Relaxed crystal structures

Ce3Au3Bi4 (I-43d), relaxed in r2SCAN+rVV10:
{"group": "I-43d", "cell": {"a": 10.264}, "sites": [["Ce", "12a", 0.375, 0, 0.25], ["Au", "12b", 0.875, 0, 0.25], ["Bi", "16c", 0.0882, 0.0882, 0.0882]]}

Ce3Au3Sb4 (I-43d), relaxed in r2SCAN+rVV10:
{"group": "I-43d", "cell": {"a": 10.083}, "sites": [["Ce", "12a", 0.375, 0, 0.25], ["Au", "12b", 0.875, 0, 0.25], ["Sb", "16c", 0.0859, 0.0859, 0.0859]]}

La3Au3As4 (I-43d), relaxed in r2SCAN+rVV10:
{"group": "I-43d", "cell": {"a": 9.785}, "sites": [["La", "12a", 0.375, 0, 0.25], ["Au", "12b", 0.875, 0, 0.25], ["As", "16c", 0.0833, 0.0833, 0.0833]]}

La3Ag3As4 (R-3m), relaxed in r2SCAN+rVV10:
{"group": "R-3m", "cell": {"a": 4.427, "c": 42.794}, "sites": [["La", "3a", 0, 0, 0], ["La", "6c", 0, 0, 0.4156], ["Ag", "3b", 0, 0, 0.5], ["Ag", "6c", 0, 0, 0.194], ["As", "6c", 0, 0, 0.2923], ["As", "6c", 0, 0, 0.1219]]}

La3Au3As4 (P-3m1), relaxed in r2SCAN+rVV10:
{"group": "P-3m1", "cell": {"a": 4.405, "c": 15.536}, "sites": [["La", "1a", 0, 0, 0], ["La", "2d", "1/3", "2/3", 0.2271], ["Au", "1b", 0, 0, 0.5], ["Au", "2d", "1/3", "2/3", 0.6354], ["As", "2d", "1/3", "2/3", 0.8861], ["As", "2c", 0, 0, 0.3442]]}

La3Au3As4 (C2/m), relaxed in r2SCAN:
{"group": "C2/m", "cell": {"a": 7.734, "b": 4.43, "c": 16.095, "beta": 110.1}, "sites": [["La", "2a", 0, 0, 0], ["La", "4i", 0.4991, 0, 0.2337], ["Au", "2d", 0, 0.5, 0.5], ["Au", "4i", 0.937, 0, 0.3739], ["As", "4i", 0.2485, 0, 0.3543], ["As", "4i", 0.7504, 0, 0.1167]]}

La3Ag3As4 (C2/m), relaxed in r2SCAN:
{"group": "C2/m", "cell": {"a": 7.702, "b": 4.471, "c": 16.393, "beta": 111.89}, "sites": [["La", "2a", 0, 0, 0], ["La", "4i", 0.5157, 0, 0.2326], ["Ag", "2d", 0, 0.5, 0.5], ["Ag", "4i", 0.9693, 0, 0.3839], ["As", "4i", 0.2679, 0, 0.344], ["As", "4i", 0.758, 0, 0.1158]]}

La3Au3As4 (C2/m), relaxed in r2SCAN+rVV10:
{"group": "C2/m", "cell": {"a": 7.691, "b": 4.421, "c": 15.844, "beta": 109.46}, "sites": [["La", "2a", 0, 0, 0], ["La", "4i", 0.4928, 0, 0.235], ["Au", "2d", 0, 0.5, 0.5], ["Au", "4i", 0.9266, 0, 0.3767], ["As", "4i", 0.2388, 0, 0.3563], ["As", "4i", 0.7473, 0, 0.1175]]}
